Relaxed structures from a DFT study of interstitial H in amorphous In-Ga-Zn oxide (In:Ga:Zn = 1:3:2)

They can include metastable forms and reference structures, such as a clean host or a free molecule. Learned potentials proposed many of the starting structures, and made any amorphous part.

A periodic cell (Ga36HIn12O96Zn24, charge +1), relaxed in HSE06:
169
Lattice="12.7676 0 0 0 12.7676 0 0 0 12.7676" pbc="T T T"
In 2.931 2.343 0.047
Ga 2.463 5.857 0.017
O 8.82 6.444 0.164
O 11.232 0.316 0.272
O 3.549 4.375 0.365
Ga 7.223 7.362 0.435
Ga 9.026 3.825 0.512
In 12.409 4.335 0.61
O 5.694 6.293 0.563
O 4.275 9.011 0.75
O 7.224 9.326 0.788
Zn 9.358 0.237 0.999
O 0.468 8.447 0.952
Ga 2.365 9.113 1.087
Ga 11.743 9.477 1.118
Ga 8.831 10.169 1.083
O 6.646 0.777 1.187
Ga 12.441 1.339 1.161
O 11.581 6.288 1.274
O 10.036 8.808 1.341
O 8.97 2.093 1.364
O 2.511 7.219 1.432
O 6.532 3.789 1.489
Zn 2.419 12.229 1.563
Ga 5.463 12.269 1.629
O 1.229 5.147 1.715
Zn 4.389 7.015 1.91
Ga 0.534 6.898 2.029
Zn 5.65 9.519 1.953
Ga 7.251 2.236 2.068
O 2.588 2.56 2.148
O 11.889 2.852 2.085
O 0.716 0.295 2.249
In 9.601 6.652 2.177
O 9.413 4.491 2.269
O 7.485 7.025 2.41
O 2.225 10.458 2.36
O 9.02 11.455 2.429
O 4.031 0.049 2.597
Ga 2.706 4.323 2.553
Zn 6.322 5.254 2.677
O 11.866 10.264 2.771
O 4.227 5.314 3.036
O 5.925 11.103 2.99
Ga 10.568 3.415 3.248
O 5.213 8.222 3.337
Zn 1.758 1.503 3.495
In 0.753 11.271 3.63
O 0.236 7.594 3.755
Zn 10.406 11.341 3.794
O 7.059 2.053 3.893
Zn 11.322 8.573 3.902
Zn 7.601 11.017 3.926
O 9.997 7.179 4.123
Ga 6.853 7.633 4.131
O 1.893 4.685 4.237
O 10.106 1.922 4.269
Ga 4.109 12.002 4.273
O 2.257 12.571 4.528
O 11.455 4.406 4.575
O 6.64 5.808 4.552
O 7.807 9.16 4.579
Zn 3.436 5.847 4.722
O 11.932 12.209 4.73
O 2.918 7.694 4.825
Ga 8.453 1.417 4.883
Zn 5.385 1.898 4.919
Ga 4.352 8.786 4.905
Ga 0.435 4.006 5.022
O 8.627 12.299 4.999
O 0.67 2.13 5.12
Ga 1.22 8.175 5.2
O 10.657 9.887 5.185
O 3.749 10.447 5.241
O 5.394 0.009 5.387
O 3.566 2.44 5.354
Zn 10.096 5.719 5.424
O 0.982 10.03 5.473
In 11.584 1.236 5.642
O 5.704 8.029 5.866
O 8.747 4.374 5.952
Ga 7.004 4.836 6.036
Zn 2.336 1.097 6.086
In 9.171 8.796 6.086
O 5.862 3.362 6.367
In 11.91 10.957 6.546
O 3.452 5.372 6.624
Ga 2.33 10.99 6.564
O 8.423 1.603 6.729
Ga 4.013 3.623 6.671
O 0.569 4.55 6.826
O 9.813 7.064 6.885
O 0.952 7.428 6.867
Ga 8.757 12.232 6.879
O 3.274 12.499 7.08
O 10.576 12.591 7.164
Ga 1.805 5.887 7.329
O 0.78 12.119 7.333
Ga 5.142 12.369 7.258
O 11.325 2.353 7.352
Zn 9.377 3.297 7.44
O 8.825 10.349 7.5
O 6.454 5.724 7.602
Ga 5.787 7.447 7.563
Zn 6.785 2.009 7.722
O 7.111 12.205 7.688
O 5.208 10.562 7.926
Ga 12.153 3.841 8.011
O 11.731 9.544 7.999
O 2.369 9.872 8.08
O 3.163 3.044 8.222
Zn 0.7 8.798 8.343
O 5.249 1.148 8.354
O 10.523 4.657 8.391
O 7.031 8.506 8.446
Ga 7.045 10.425 8.37
O 4.297 7.657 8.605
H 2.634 3.713 8.683
Zn 10.896 0.93 8.83
Ga 4 9.491 8.846
In 10.094 6.686 8.866
O 7.628 3.321 8.955
O 1.892 5.705 9.139
Zn 10.214 10.034 9.055
Ga 1.233 12.239 9.117
Ga 6.896 5.006 9.291
In 3.914 1.694 9.774
O 12.668 3.671 9.756
Zn 3.793 6.098 9.78
O 8.217 6.154 9.799
O 2.894 12.58 9.84
O 12.713 0.769 9.92
O 9.549 8.455 9.931
O 10.153 11.886 9.936
O 10.018 2.223 10.028
Ga 7.786 7.965 10.064
O 0.72 8.113 10.189
O 7.419 10.625 10.206
O 0.425 11.01 10.199
O 5.372 4.974 10.297
Zn 10.807 4.013 10.384
O 11.448 6.202 10.432
Ga 0.586 6.274 10.383
Ga 8.288 2.462 10.509
O 4.417 9.827 10.616
Ga 0.637 2.314 10.715
O 7.624 0.777 10.84
O 2.402 2.629 10.783
Ga 8.523 11.944 10.809
Ga 0.594 9.526 11.312
In 11.717 12.052 11.333
O 6.6 8.072 11.45
O 3.244 6.831 11.452
In 3.414 11.448 11.53
O 4.904 2.233 11.676
Zn 6.295 10.116 11.739
Zn 4.538 8.136 11.778
O 7.79 3.614 11.87
O 0.863 5.438 11.961
Zn 6.138 0.823 12.06
Zn 10.572 6.398 12.155
O 11.822 10.14 12.191
O 10.575 4.236 12.311
In 5.606 4.328 12.347
O 2.059 10.048 12.264
O 0.463 2.423 12.588
O 8.897 11.511 12.555
O 5.353 11.713 12.565
O 2.744 0.271 12.684

A periodic cell (Ga36HIn12O96Zn24, charge +1), relaxed in r2SCAN:
169
Lattice="12.7676 0 0 0 12.7676 0 0 0 12.7676" pbc="T T T"
In 2.969 2.376 0.006
Ga 2.463 5.885 0.02
O 8.794 6.367 0.199
O 11.306 0.316 0.363
O 3.562 4.422 0.375
Ga 7.223 7.367 0.45
Ga 8.915 3.958 0.526
In 12.403 4.338 0.628
O 5.678 6.319 0.568
O 4.269 9.09 0.691
O 7.226 9.348 0.778
O 0.465 8.47 0.949
Zn 9.412 0.294 0.996
Ga 2.364 9.155 1.053
Ga 11.731 9.491 1.14
Ga 8.829 10.204 1.09
O 6.583 0.855 1.163
Ga 12.533 1.363 1.234
O 9 2.14 1.336
O 11.57 6.318 1.31
O 6.717 3.873 1.434
O 2.525 7.264 1.432
O 10.017 8.815 1.369
Zn 2.447 12.271 1.581
Ga 5.441 12.32 1.638
O 1.236 5.179 1.723
Zn 4.381 7.005 1.924
Zn 5.623 9.556 1.927
Ga 7.295 2.254 2.05
Ga 0.545 6.921 2.035
O 2.583 2.577 2.116
O 11.922 2.877 2.127
In 9.607 6.681 2.236
O 0.812 0.353 2.346
O 9.409 4.534 2.318
O 7.495 7.053 2.418
O 2.247 10.485 2.353
O 9.02 11.495 2.434
Ga 2.707 4.328 2.556
O 4.03 0.097 2.671
Zn 6.325 5.258 2.668
O 11.87 10.279 2.796
O 4.247 5.307 3.044
O 5.93 11.128 2.972
Ga 10.563 3.433 3.245
O 5.202 8.239 3.306
Zn 2.025 1.552 3.646
In 0.783 11.324 3.636
O 0.228 7.592 3.77
Zn 10.402 11.366 3.799
O 7.106 2.059 3.873
Zn 11.348 8.606 3.92
Zn 7.586 11.066 3.92
Ga 6.827 7.637 4.122
O 1.897 4.718 4.249
O 9.956 7.251 4.217
O 10.125 1.931 4.271
Ga 4.126 12.026 4.342
O 6.623 5.798 4.535
O 11.441 4.444 4.579
O 7.764 9.194 4.552
O 11.929 12.232 4.721
O 2.274 12.541 4.689
Zn 5.415 1.872 4.82
Zn 3.481 5.821 4.752
O 2.932 7.667 4.815
Ga 8.48 1.405 4.883
Ga 4.353 8.778 4.892
O 3.585 2.402 5.038
Ga 0.428 4.026 5.013
O 8.671 12.284 5.006
O 0.708 2.171 5.145
Ga 1.239 8.161 5.205
O 10.672 9.895 5.227
O 3.775 10.434 5.248
O 5.476 12.765 5.411
Zn 10.168 5.746 5.484
O 0.977 10.018 5.487
In 11.641 1.278 5.632
O 5.708 8.003 5.849
O 8.752 4.47 6.01
Ga 6.964 4.806 6.018
In 9.134 8.745 6.011
Zn 2.389 1.206 6.326
O 5.818 3.317 6.333
Ga 3.902 3.491 6.543
Ga 2.354 11.038 6.528
In 11.947 10.986 6.514
O 3.456 5.289 6.639
O 8.427 1.609 6.728
O 0.481 4.6 6.817
O 10.168 7.22 6.941
O 0.991 7.408 6.876
Ga 8.803 12.21 6.888
O 3.356 12.464 7.127
O 10.614 12.559 7.195
Ga 1.808 5.806 7.34
O 0.784 12.103 7.343
Ga 5.21 12.354 7.289
O 11.315 2.34 7.378
Zn 9.354 3.296 7.445
H 11.391 8.615 7.473
O 8.893 10.298 7.499
O 6.459 5.715 7.585
Ga 5.778 7.43 7.557
Zn 6.76 2.026 7.69
O 2.882 2.574 7.749
O 7.178 12.168 7.712
O 5.268 10.525 7.908
Ga 12.154 3.827 8.042
O 11.765 9.382 7.967
O 2.404 9.899 8.073
O 10.492 4.614 8.433
O 7.08 8.464 8.41
Zn 0.923 8.692 8.384
Ga 7.093 10.385 8.365
O 5.353 1.074 8.474
O 4.295 7.662 8.6
Zn 10.887 0.934 8.839
Ga 4.037 9.505 8.84
O 7.641 3.32 8.923
In 10.075 6.623 8.916
Zn 10.158 10.048 9.105
Ga 1.179 12.213 9.144
O 1.86 5.793 9.15
Ga 6.882 4.994 9.276
In 3.739 1.746 9.516
O 12.635 3.696 9.8
Zn 3.751 6.08 9.766
O 8.197 6.149 9.81
O 9.566 8.444 9.947
O 10.13 11.871 9.925
O 2.819 12.58 9.853
O 12.692 0.768 9.955
O 10.013 2.172 10.081
Ga 7.786 7.968 10.071
O 0.254 10.944 10.089
O 0.675 8.116 10.208
O 7.45 10.572 10.218
O 5.343 5.002 10.256
Zn 10.776 3.969 10.442
Ga 0.553 6.263 10.399
Ga 8.265 2.454 10.498
O 11.426 6.193 10.483
O 4.442 9.84 10.614
Ga 0.644 2.331 10.72
O 2.406 2.673 10.737
Ga 8.495 11.952 10.819
O 7.595 0.774 10.851
Ga 0.537 9.549 11.307
O 3.227 6.859 11.439
In 11.672 12.084 11.368
O 6.602 8.063 11.454
In 3.436 11.472 11.531
O 4.893 2.315 11.665
O 7.769 3.668 11.797
Zn 4.553 8.123 11.77
Zn 6.28 10.12 11.752
Zn 6.063 0.869 12.015
O 0.856 5.447 11.981
Zn 10.568 6.384 12.203
O 2.011 10.102 12.23
O 11.78 10.159 12.211
In 5.605 4.335 12.305
O 10.542 4.252 12.351
O 0.495 2.436 12.602
O 8.957 11.548 12.558
O 5.372 11.74 12.566
O 2.78 0.292 12.701

A periodic cell (Ga36HIn12O96Zn24, charge +1), relaxed in HSE06:
169
Lattice="12.7676 0 0 0 12.7676 0 0 0 12.7676" pbc="T T T"
Ga 2.453 5.938 0.018
O 8.823 6.458 0.195
O 11.294 0.346 0.344
O 3.51 4.472 0.414
Ga 9.006 3.892 0.528
O 5.667 6.379 0.541
Ga 7.236 7.392 0.457
In 12.439 4.353 0.622
O 4.265 9.159 0.673
O 7.231 9.355 0.802
Zn 9.394 0.282 1.02
O 0.469 8.475 0.968
Ga 2.369 9.173 1.054
Ga 8.835 10.202 1.095
O 6.742 0.756 1.234
Ga 12.544 1.376 1.194
Ga 11.739 9.493 1.173
O 11.57 6.33 1.306
O 9.025 2.142 1.371
O 2.546 7.293 1.432
O 10.028 8.836 1.42
O 6.686 3.869 1.5
Zn 2.454 12.297 1.574
Ga 5.483 12.31 1.647
O 1.226 5.218 1.728
Zn 4.388 6.988 1.948
Zn 5.618 9.544 1.936
Ga 0.529 6.935 2.047
Ga 7.304 2.259 2.061
O 2.574 2.586 2.069
O 11.927 2.884 2.09
In 9.601 6.681 2.223
O 0.799 0.355 2.318
O 9.434 4.536 2.292
O 2.239 10.507 2.345
O 7.482 7.034 2.431
O 9.023 11.485 2.442
Ga 2.734 4.341 2.483
O 4.057 0.099 2.64
Zn 6.359 5.238 2.747
O 11.887 10.287 2.816
O 5.912 11.113 2.997
O 4.26 5.308 3.051
Ga 10.582 3.432 3.228
O 5.201 8.241 3.323
Zn 1.993 1.579 3.584
In 0.788 11.338 3.629
O 0.224 7.601 3.782
Zn 10.412 11.363 3.797
O 7.124 2.08 3.889
Zn 11.331 8.595 3.924
Zn 7.588 11.061 3.923
Ga 6.827 7.642 4.133
O 1.9 4.689 4.201
O 9.949 7.235 4.201
O 10.127 1.952 4.28
Ga 4.126 12.016 4.305
O 11.441 4.447 4.56
O 6.647 5.817 4.587
O 7.767 9.187 4.577
O 2.283 12.562 4.641
Zn 3.423 5.833 4.724
O 11.935 12.239 4.723
Zn 5.427 1.874 4.806
O 2.925 7.688 4.814
Ga 8.486 1.421 4.903
Ga 4.351 8.788 4.905
O 3.601 2.411 4.98
Ga 0.428 4.037 4.986
O 8.664 12.301 5.007
O 0.681 2.177 5.089
Ga 1.237 8.18 5.208
O 10.662 9.895 5.224
O 3.767 10.448 5.255
O 5.452 12.765 5.389
Zn 10.147 5.742 5.479
O 0.985 10.034 5.481
In 11.635 1.284 5.616
O 5.699 8.021 5.865
In 9.135 8.758 6.026
O 8.736 4.48 6.06
Ga 6.952 4.814 6.067
Zn 2.371 1.193 6.194
O 5.793 3.327 6.345
Ga 3.873 3.496 6.478
In 11.938 10.984 6.493
O 3.427 5.28 6.612
Ga 2.357 11.03 6.559
O 8.417 1.616 6.745
O 0.48 4.6 6.794
O 10.144 7.227 6.943
O 0.993 7.409 6.869
Ga 8.8 12.207 6.882
O 3.342 12.493 7.127
Ga 5.218 12.331 7.244
O 10.609 12.548 7.191
Ga 1.797 5.805 7.335
O 11.339 2.319 7.367
O 0.771 12.051 7.353
Zn 9.361 3.293 7.474
H 11.378 8.611 7.451
O 8.884 10.302 7.5
O 2.779 2.565 7.616
O 6.426 5.719 7.622
Ga 5.776 7.444 7.57
Zn 6.738 2.05 7.71
O 7.166 12.157 7.682
O 11.755 9.378 7.933
O 5.258 10.527 7.913
Ga 12.181 3.803 8.026
O 2.407 9.878 8.076
O 5.325 1.05 8.44
O 10.536 4.614 8.416
O 7.074 8.477 8.423
Zn 0.904 8.688 8.382
Ga 7.085 10.393 8.371
O 4.301 7.672 8.617
Zn 10.894 0.928 8.841
In 10.075 6.608 8.907
Ga 4.036 9.509 8.862
O 7.603 3.328 8.959
O 1.857 5.792 9.144
Zn 10.163 10.051 9.097
In 3.533 1.514 9.227
Ga 1.087 12.124 9.161
Ga 6.86 5.006 9.315
O 12.681 3.636 9.775
Zn 3.758 6.09 9.786
O 8.202 6.154 9.793
O 2.753 12.421 9.826
O 9.575 8.436 9.925
O 10.112 11.88 9.932
O 12.687 0.727 9.979
O 10 2.206 10.034
Ga 7.8 7.968 10.07
O 0.141 10.886 10.088
O 0.649 8.115 10.209
O 7.442 10.603 10.214
O 5.359 5.037 10.334
Zn 10.832 3.963 10.43
Ga 0.556 6.27 10.39
Ga 8.272 2.478 10.517
O 11.431 6.172 10.462
O 4.449 9.849 10.627
Ga 0.697 2.287 10.712
O 2.493 2.494 10.673
Ga 8.485 11.967 10.829
O 7.607 0.798 10.879
Ga 0.51 9.532 11.324
O 3.211 6.899 11.433
In 11.622 12.059 11.392
O 6.631 8.096 11.457
In 3.441 11.446 11.563
Zn 6.272 10.134 11.744
O 7.828 3.671 11.846
Zn 4.584 8.102 11.807
O 4.996 2.393 12.03
O 0.86 5.466 11.973
Zn 6.116 0.9 12.092
Zn 10.587 6.387 12.2
O 1.989 10.094 12.22
O 10.593 4.254 12.345
O 11.776 10.158 12.251
In 5.612 4.377 12.395
O 0.529 2.449 12.575
O 8.98 11.536 12.555
O 5.384 11.769 12.575
O 2.766 0.278 12.67
In 3.025 2.364 12.757

A periodic cell (Ga36HIn12O96Zn24, charge +1), relaxed in r2SCAN:
169
Lattice="12.7676 0 0 0 12.7676 0 0 0 12.7676" pbc="T T T"
In 2.966 2.379 0.013
Ga 2.466 5.877 0.019
O 8.792 6.367 0.193
O 11.314 0.325 0.382
O 3.572 4.418 0.37
Ga 8.908 3.966 0.524
Ga 7.224 7.368 0.458
In 12.395 4.346 0.625
O 5.685 6.309 0.589
O 4.282 9.072 0.712
O 7.235 9.351 0.776
O 0.47 8.483 0.91
Zn 9.426 0.297 1.021
Ga 2.381 9.161 1.069
Ga 11.737 9.505 1.137
Ga 8.836 10.209 1.09
O 6.556 0.877 1.162
Ga 12.545 1.371 1.248
O 8.998 2.142 1.341
O 11.582 6.329 1.29
O 10.027 8.819 1.334
O 6.726 3.881 1.431
O 2.521 7.268 1.433
Zn 2.448 12.271 1.593
Ga 5.443 12.322 1.648
O 1.243 5.179 1.711
Zn 4.379 7.011 1.931
Zn 5.642 9.553 1.936
Ga 0.555 6.931 2.01
Ga 7.293 2.26 2.053
O 2.584 2.576 2.124
O 11.927 2.886 2.128
In 9.621 6.686 2.222
O 9.416 4.538 2.31
O 0.817 0.353 2.359
O 7.509 7.062 2.418
O 2.242 10.484 2.367
O 9.038 11.49 2.441
Ga 2.697 4.327 2.566
O 4.031 0.087 2.686
Zn 6.323 5.269 2.659
O 11.871 10.27 2.805
O 4.237 5.307 3.046
O 5.951 11.128 2.968
Ga 10.554 3.421 3.239
O 5.214 8.238 3.315
Zn 2.035 1.554 3.666
O 0.259 7.61 3.744
In 0.78 11.325 3.651
Zn 10.403 11.349 3.825
O 7.095 2.05 3.872
Zn 11.366 8.594 3.932
Zn 7.596 11.054 3.927
Ga 6.847 7.642 4.126
O 9.988 7.238 4.195
O 10.122 1.913 4.257
O 1.882 4.719 4.252
Ga 4.119 12.027 4.362
O 6.621 5.802 4.529
O 7.801 9.19 4.55
O 11.425 4.426 4.579
O 11.929 12.221 4.739
O 2.27 12.534 4.705
Zn 5.404 1.863 4.82
Zn 3.478 5.812 4.757
O 2.949 7.662 4.846
Ga 8.475 1.405 4.881
Ga 4.37 8.775 4.903
O 3.567 2.379 5.044
Ga 0.413 4.016 5.011
O 8.673 12.278 5.006
O 0.697 2.164 5.149
Ga 1.25 8.164 5.196
O 10.712 9.871 5.266
O 3.774 10.426 5.25
O 5.476 12.762 5.421
Zn 10.114 5.705 5.453
O 0.98 10.016 5.511
In 11.628 1.274 5.636
O 8.723 4.38 5.948
O 5.737 8.017 5.856
Ga 6.952 4.792 6.004
In 9.161 8.731 6.027
O 5.8 3.31 6.327
Zn 2.356 1.179 6.362
Ga 3.886 3.468 6.545
Ga 2.362 11.021 6.543
In 11.955 10.993 6.542
O 3.447 5.268 6.639
O 8.419 1.588 6.727
O 0.472 4.58 6.818
O 0.965 7.375 6.846
O 9.947 7.079 6.911
Ga 8.79 12.22 6.89
O 3.363 12.446 7.139
O 10.601 12.569 7.195
Ga 1.798 5.781 7.331
Ga 5.213 12.355 7.303
O 11.299 2.339 7.38
Zn 9.344 3.294 7.437
O 0.807 12.163 7.352
O 8.873 10.293 7.492
O 6.466 5.705 7.575
Ga 5.79 7.423 7.558
Zn 6.757 2.028 7.679
O 7.171 12.162 7.727
O 2.876 2.56 7.766
O 5.261 10.519 7.914
Ga 12.135 3.826 8.045
O 2.396 9.869 8.073
Zn 0.939 8.599 8.348
O 11.9 9.738 8.268
O 10.474 4.606 8.443
O 7.064 8.462 8.441
Ga 7.079 10.379 8.377
O 5.354 1.086 8.474
O 4.296 7.652 8.593
Zn 10.87 0.934 8.84
Ga 4.034 9.493 8.842
O 7.644 3.312 8.917
In 10.074 6.635 8.897
H 12.347 10.293 8.996
O 1.851 5.824 9.142
Zn 10.058 10.034 9.098
Ga 1.221 12.294 9.145
Ga 6.883 4.985 9.268
In 3.777 1.794 9.55
O 12.626 3.712 9.802
Zn 3.751 6.082 9.762
O 8.198 6.127 9.821
O 10.133 11.881 9.939
O 2.856 12.622 9.867
O 12.699 0.788 9.967
O 9.547 8.428 9.966
O 10.014 2.162 10.1
Ga 7.773 7.934 10.086
O 0.334 10.989 10.122
O 5.338 4.991 10.245
O 0.687 8.138 10.213
O 7.458 10.582 10.225
Zn 10.76 3.973 10.438
Ga 0.548 6.278 10.401
Ga 8.263 2.453 10.497
O 11.426 6.216 10.467
O 4.442 9.841 10.614
Ga 0.644 2.36 10.727
O 2.405 2.703 10.748
O 7.585 0.778 10.85
Ga 8.497 11.965 10.83
Ga 0.575 9.548 11.348
O 3.233 6.855 11.441
In 11.67 12.115 11.379
O 6.59 8.056 11.466
In 3.458 11.489 11.53
O 4.889 2.311 11.639
O 7.762 3.666 11.794
Zn 4.545 8.132 11.772
Zn 6.293 10.117 11.756
Zn 6.059 0.869 12.017
O 0.855 5.451 11.975
Zn 10.558 6.396 12.182
O 2.048 10.118 12.248
O 11.81 10.194 12.21
In 5.607 4.338 12.299
O 10.536 4.262 12.344
O 0.498 2.443 12.609
O 8.962 11.563 12.569
O 5.381 11.735 12.574
O 2.794 0.295 12.716

A periodic cell (Ga36HIn12O96Zn24, charge +1), relaxed in HSE06:
169
Lattice="12.7676 0 0 0 12.7676 0 0 0 12.7676" pbc="T T T"
In 2.983 2.375 0.005
Ga 2.459 5.883 0.012
O 8.818 6.441 0.18
O 11.319 0.337 0.363
O 3.556 4.421 0.36
Ga 7.228 7.373 0.449
Ga 8.975 3.885 0.515
In 12.409 4.352 0.619
O 5.697 6.308 0.586
O 4.279 9.05 0.736
O 7.25 9.345 0.767
O 0.468 8.489 0.921
Zn 9.439 0.274 1.035
Ga 2.375 9.165 1.077
Ga 8.844 10.202 1.09
O 6.564 0.859 1.173
Ga 12.547 1.378 1.233
Ga 11.751 9.52 1.155
O 11.586 6.322 1.286
O 8.984 2.119 1.351
O 2.507 7.268 1.422
O 10.049 8.838 1.361
O 6.644 3.848 1.453
Zn 2.45 12.297 1.61
O 1.24 5.184 1.701
Ga 5.459 12.304 1.658
Zn 4.373 7.026 1.918
Zn 5.663 9.534 1.935
Ga 0.551 6.933 2.009
Ga 7.272 2.257 2.053
O 2.596 2.577 2.11
O 11.907 2.89 2.1
In 9.615 6.679 2.2
O 9.417 4.524 2.276
O 0.804 0.365 2.356
O 7.507 7.057 2.417
O 2.218 10.497 2.359
O 9.06 11.477 2.442
Ga 2.702 4.33 2.537
O 4.049 0.052 2.696
Zn 6.311 5.276 2.653
O 11.89 10.278 2.821
O 5.996 11.11 2.944
O 4.221 5.325 3.034
Ga 10.558 3.428 3.233
O 5.221 8.236 3.325
Zn 2.014 1.582 3.664
O 0.263 7.614 3.743
In 0.784 11.339 3.657
Zn 10.422 11.34 3.83
O 7.098 2.041 3.873
Zn 11.36 8.585 3.929
Zn 7.618 11.033 3.927
Ga 6.85 7.634 4.127
O 1.871 4.702 4.226
O 9.991 7.223 4.164
O 10.118 1.929 4.263
Ga 4.09 12.041 4.388
O 6.625 5.802 4.532
O 11.42 4.433 4.565
O 7.81 9.168 4.574
Zn 3.436 5.821 4.739
O 2.258 12.559 4.694
Zn 5.406 1.867 4.826
O 2.944 7.677 4.845
O 11.935 12.229 4.752
Ga 8.475 1.403 4.88
Ga 4.372 8.778 4.902
Ga 0.403 4.027 5.003
O 8.675 12.282 5.007
O 0.669 2.179 5.134
O 3.565 2.378 5.05
Ga 1.248 8.175 5.194
O 3.763 10.425 5.247
O 10.723 9.867 5.276
O 5.458 0 5.428
Zn 10.097 5.715 5.444
O 0.983 10.025 5.516
In 11.62 1.282 5.625
O 5.727 8.02 5.862
O 8.708 4.398 5.97
Ga 6.94 4.801 6.012
In 9.173 8.746 6.041
O 5.789 3.318 6.331
Zn 2.377 1.168 6.354
Ga 3.876 3.47 6.542
In 11.957 11.005 6.543
O 3.418 5.259 6.622
Ga 2.361 10.998 6.568
O 8.411 1.589 6.723
O 0.464 4.585 6.81
O 0.968 7.382 6.842
O 9.941 7.093 6.91
Ga 8.79 12.223 6.885
O 3.365 12.427 7.13
O 10.598 12.568 7.195
Ga 1.786 5.785 7.329
Ga 5.214 12.348 7.304
O 11.3 2.336 7.367
Zn 9.339 3.294 7.438
O 0.814 12.137 7.371
O 8.874 10.299 7.493
O 6.446 5.708 7.583
Ga 5.794 7.434 7.561
Zn 6.747 2.037 7.683
O 7.17 12.155 7.711
O 2.887 2.545 7.763
O 5.265 10.521 7.93
Ga 12.134 3.82 8.032
O 2.409 9.85 8.085
O 11.904 9.756 8.265
O 10.483 4.611 8.428
O 7.064 8.47 8.444
Zn 0.934 8.6 8.352
Ga 7.083 10.385 8.38
O 5.349 1.075 8.474
O 4.313 7.657 8.608
Zn 10.878 0.938 8.84
O 7.621 3.315 8.933
In 10.062 6.627 8.886
Ga 4.044 9.492 8.857
H 12.345 10.3 8.992
O 1.842 5.837 9.136
Zn 10.057 10.035 9.098
Ga 1.216 12.283 9.161
Ga 6.868 4.989 9.272
In 3.764 1.763 9.534
O 12.633 3.685 9.781
Zn 3.752 6.085 9.769
O 8.191 6.13 9.802
O 9.544 8.418 9.945
O 2.854 12.602 9.872
O 12.701 0.778 9.978
O 10.136 11.882 9.956
O 9.998 2.18 10.072
Ga 7.773 7.932 10.083
O 0.327 10.985 10.135
O 0.671 8.144 10.221
O 7.468 10.595 10.222
O 5.346 4.993 10.272
Zn 10.775 3.974 10.42
O 11.424 6.211 10.445
Ga 0.544 6.289 10.398
Ga 8.256 2.456 10.501
O 4.441 9.851 10.626
Ga 0.65 2.351 10.727
O 2.413 2.664 10.744
Ga 8.502 11.971 10.84
O 7.593 0.781 10.864
O 3.233 6.858 11.442
Ga 0.579 9.551 11.357
In 11.67 12.107 11.381
O 6.591 8.065 11.46
In 3.456 11.49 11.544
O 4.896 2.317 11.66
Zn 6.297 10.123 11.747
O 7.788 3.65 11.828
Zn 4.54 8.14 11.78
Zn 6.064 0.872 12.035
O 0.851 5.461 11.968
Zn 10.573 6.401 12.175
O 2.061 10.105 12.246
O 11.829 10.207 12.231
In 5.604 4.334 12.321
O 10.561 4.258 12.333
O 0.499 2.45 12.602
O 8.965 11.554 12.571
O 5.372 11.73 12.583
O 2.801 0.296 12.719
